Relaxed structures from a DFT study of N on O's site in amorphous Ga-Zn oxide (Ga:Zn = 1:1)

They can include metastable forms and reference structures, such as a clean host or a free molecule. Learned potentials proposed many of the starting structures, and made any amorphous part.

A periodic cell (Ga36NO89Zn36, charge -1), relaxed in HSE06:
162
Lattice="12.65 0 0 0 12.65 0 0 0 12.65" pbc="T T T"
O 5.396 3.44 0.143
O 7.895 7.227 0.054
O 7.21 10.036 0.185
Zn 10.685 0.16 0.416
O 10.191 9.248 0.39
O 5.615 0.483 0.5
Ga 6.511 8.364 0.573
O 11.175 6.56 0.676
Ga 9.229 3.158 0.814
Ga 3.942 12.281 0.79
Ga 3.953 4.256 0.944
Zn 7.051 11.867 0.947
O 10.671 2.001 1.048
O 2.587 3.013 1.14
Zn 9.544 7.51 1.062
Zn 2.509 9.382 1.101
O 4.331 10.516 1.117
Ga 6.155 2.124 1.163
O 1.154 5.889 1.286
Zn 11.698 9.917 1.285
O 0.891 10.606 1.382
O 7.888 2.228 1.756
O 9.581 4.606 1.867
Ga 12.057 5.631 1.982
O 11.281 11.878 2.047
O 3.99 5.652 2.1
O 0.597 1.202 2.317
O 3.371 0.33 2.409
O 6.161 8.298 2.376
Ga 2.363 1.828 2.523
Ga 11.69 2.255 2.501
Ga 2.354 6.424 2.537
Ga 0.443 12.011 2.463
O 2.4 8.249 2.682
O 5.275 2.487 2.778
O 12.338 3.952 2.778
O 6.512 12.024 2.886
Zn 5.48 6.599 2.976
O 9.127 7.282 2.985
Zn 5.176 10.188 3.014
Ga 8.602 5.431 3.144
O 6.754 5.141 3.218
O 11.661 9.271 3.158
Zn 5.085 0.576 3.376
Zn 10.406 11.077 3.55
O 11.827 6.495 3.64
O 8.82 10.108 3.63
Zn 8.471 1.885 3.659
Zn 0.91 9.347 3.729
Ga 10.662 7.927 3.903
Zn 7.642 8.579 3.86
Ga 6.041 3.628 4.038
O 10.673 2.223 4.084
O 0.977 11.325 4.072
O 9.078 0.155 4.163
O 2.262 2.499 4.205
O 1.99 5.641 4.177
Zn 1.026 3.926 4.261
O 3.688 10.277 4.282
Ga 7.694 11.45 4.285
Zn 3.331 8.472 4.63
O 6.418 9.992 4.606
Zn 10.938 4.126 4.74
O 9.265 4.919 4.749
O 4.606 6.954 4.771
O 7.32 2.758 4.993
O 4.377 0.748 5.185
O 4.602 3.835 5.205
Zn 0.455 6.523 5.201
O 1.477 8.28 5.299
O 11.131 11.646 5.296
Ga 10.568 0.814 5.365
Zn 3.5 5.439 5.394
O 7.483 7.362 5.372
Ga 3.563 2.355 5.5
Zn 3.403 11.574 5.595
O 12.532 4.472 5.708
O 10.589 8.399 5.689
Ga 0.329 11.853 5.704
O 12.474 1.066 6.022
Ga 5.906 6.955 6.134
O 7.328 12.043 6.096
Zn 8.411 5.873 6.168
Zn 5.723 0.354 6.529
Zn 6.179 10.051 6.46
Zn 10.798 10.176 6.626
O 1.942 12.319 6.636
O 9.602 1.26 6.875
Zn 7.209 3.246 6.928
O 6.581 5.343 6.989
O 2.604 2.537 7.105
Zn 0.979 8.601 7.144
O 0.16 10.469 7.084
O 4.757 11.295 7.086
O 12.55 6.854 7.171
Ga 10.793 7.395 7.241
Ga 1.199 1.287 7.25
O 3.13 5.626 7.259
O 5.145 8.119 7.318
O 9.796 5.927 7.439
Ga 8.562 12.452 7.399
O 6.022 1.885 7.608
Zn 12.6 4.874 7.578
O 9.536 10.987 7.779
O 7.11 9.743 8.083
Ga 2.972 4.083 8.268
Zn 3.448 7.299 8.252
Zn 10.058 2.221 8.525
O 10.388 8.663 8.482
Ga 1.077 11.293 8.561
O 8.47 3.467 8.694
O 2.114 8.604 8.656
O 0.535 0.495 8.816
O 11.348 3.779 8.849
Zn 5.933 5.366 8.816
Ga 8.758 9.552 8.831
O 1.268 4.191 8.866
Ga 4.44 11.14 8.87
Ga 6.044 8.505 9.043
O 7.89 0.253 9.075
Zn 9.792 4.986 9.076
O 4.501 4.133 9.25
Ga 6.308 1.159 9.265
O 2.723 11.611 9.286
O 4.977 6.936 9.578
O 7.712 8.077 9.818
O 5.08 12.611 9.796
O 10.49 0.976 9.906
O 4.98 9.745 9.901
O 0.309 10.367 9.937
Zn 11.294 9.454 10.071
Ga 0.033 3.731 10.151
Zn 3.295 0.455 10.407
Ga 12.193 0.724 10.42
O 7.098 5.265 10.423
O 9.452 10.335 10.448
O 6.318 2.47 10.542
Ga 7.797 3.554 10.469
Ga 1.458 8.63 10.463
Zn 9.149 12.403 10.466
O 9.867 6.165 10.634
O 3.209 2.318 10.761
O 2.388 6.972 10.825
O 12.317 7.971 10.843
Ga 8.123 6.708 10.947
Ga 4.666 3.367 10.953
O 0.323 2.243 11.133
Ga 4.152 6.699 11.214
O 12.598 5.063 11.374
Ga 11.466 6.507 11.501
Zn 4.161 9.639 11.64
O 9.023 3.272 11.702
N 2.273 9.61 11.848
O 3.664 4.997 11.883
Zn 1.153 11.189 11.934
O 12.16 12.266 11.863
Zn 1.625 5.734 12.047
Zn 1.934 2.034 12.192
Ga 8.933 10.25 12.234
O 2.585 0.092 12.277
O 4.995 7.907 12.301
O 8.891 12.119 12.487
